Relaxed crystal structures

NiMn2ReO6 (R3), relaxed in r2SCAN+U:
{"group": "R3", "cell": {"a": 5.247, "c": 13.699}, "sites": [["Re", "3a", 0, 0, 0.158], ["Mn", "3a", 0, 0, 0.3713], ["Ni", "3a", 0, 0, 0.6547], ["Mn", "3a", 0, 0, 0.8736], ["O", "9b", 0.274, 0.9696, 0.2476], ["O", "9b", 0.6614, 0.9511, 0.7523]]}
